Relaxed structures: I41/amd Sn(100) on P4/mmm MnPd(101)

3 cells of Sn(100) on 2 of MnPd(101), with [010] along [010]; the film is strained by −2.6% and −4.0% in the plane and +2.3% along its normal. The learned potential PET-MAD placed the film on the substrate, for up to three pairs of terminations. DFT then relaxed up to 6 Å on each side of the interface, with the rest of the substrate held and the rest of the film rigid, and the same atoms of each slab alone.

The interface (Mn24Pd24Sn24), relaxed in r2SCAN+rVV10:
72
Lattice="-2.9934 4.831 0 -7.7966 -4.831 0 0 0 35.84" pbc="T T F"
Mn -7.484 -4.637 6.611
Mn -8.98 -2.221 6.611
Pd -6.283 -2.221 6.611
Mn -3.585 -2.221 6.611
Pd -7.779 0.194 6.611
Mn -5.082 0.194 6.611
Pd -2.384 0.194 6.611
Pd -3.881 2.61 6.611
Mn -5.987 -3.71 8.841
Mn -7.484 -1.294 8.841
Pd -4.786 -1.294 8.841
Mn -2.088 -1.294 8.841
Pd -6.283 1.121 8.841
Mn -3.585 1.121 8.841
Pd -0.888 1.121 8.841
Pd -2.384 3.537 8.841
Pd -7.188 -2.782 11.072
Mn -4.49 -2.782 11.072
Pd -8.684 -0.367 11.072
Mn -5.987 -0.367 11.072
Pd -3.289 -0.367 11.072
Mn -0.592 -0.367 11.072
Pd -4.786 2.049 11.072
Mn -2.088 2.049 11.072
Mn -6.896 -4.271 13.303
Mn -8.39 -1.858 13.303
Pd -5.696 -1.858 13.295
Pd -7.192 0.558 13.308
Mn -4.493 0.561 13.299
Pd -1.796 0.559 13.31
Mn -5.988 2.973 13.299
Pd -3.293 2.974 13.297
Pd -8.094 -3.343 15.55
Mn -5.401 -3.327 15.535
Pd -9.591 -0.928 15.519
Mn -6.88 -0.94 15.535
Pd -4.195 -0.928 15.509
Pd -5.693 1.488 15.54
Mn -2.998 1.505 15.539
Mn -4.477 3.892 15.539
Pd -8.095 -0.001 17.663
Pd -2.707 -0.006 17.662
Mn -7.791 -4.818 17.781
Mn -9.282 -2.415 17.781
Pd -6.582 -2.406 17.804
Mn -5.389 0.012 17.76
Mn -6.88 2.417 17.76
Pd -4.187 2.421 17.804
Sn -7.723 -3.102 20.315
Sn -5.157 -1.514 20.261
Sn -8.021 0.059 20.317
Sn -2.501 0.136 20.302
Sn -5.421 1.664 20.285
Sn -2.855 3.256 20.281
Sn -7.891 -3.207 23.281
Sn -5.28 -1.588 23.297
Sn -2.69 0.017 23.309
Sn -7.875 0.147 23.314
Sn -5.278 1.756 23.261
Sn -2.675 3.368 23.303
Sn -7.649 -3.057 26.317
Sn -5.051 -1.447 26.317
Sn -8.115 -0.003 26.313
Sn -2.452 0.164 26.317
Sn -5.516 1.608 26.313
Sn -2.917 3.218 26.313
Sn -7.947 -3.236 29.305
Sn -5.348 -1.626 29.305
Sn -2.749 -0.016 29.305
Sn -7.815 0.187 29.297
Sn -5.216 1.798 29.297
Sn -2.617 3.408 29.297

The strained slab of I41/amd Sn(100) alone (Sn24), relaxed in r2SCAN+rVV10:
24
Lattice="-2.9934 4.831 0 -7.7966 -4.831 0 0 0 22.4" pbc="T T F"
Sn -7.488 -2.953 6.773
Sn -4.889 -1.343 6.774
Sn -8.165 -0.03 6.756
Sn -2.29 0.268 6.776
Sn -5.565 1.58 6.759
Sn -2.967 3.191 6.756
Sn -7.642 -3.048 9.679
Sn -5.044 -1.438 9.679
Sn -8.017 0.062 9.667
Sn -2.445 0.173 9.681
Sn -5.418 1.673 9.668
Sn -2.819 3.283 9.666
Sn -7.592 -3.02 12.699
Sn -4.994 -1.41 12.699
Sn -8.057 0.034 12.695
Sn -2.395 0.2 12.699
Sn -5.459 1.644 12.695
Sn -2.86 3.255 12.695
Sn -7.889 -3.2 15.687
Sn -5.29 -1.589 15.687
Sn -2.692 0.021 15.687
Sn -7.758 0.224 15.679
Sn -5.159 1.834 15.679
Sn -2.56 3.445 15.679
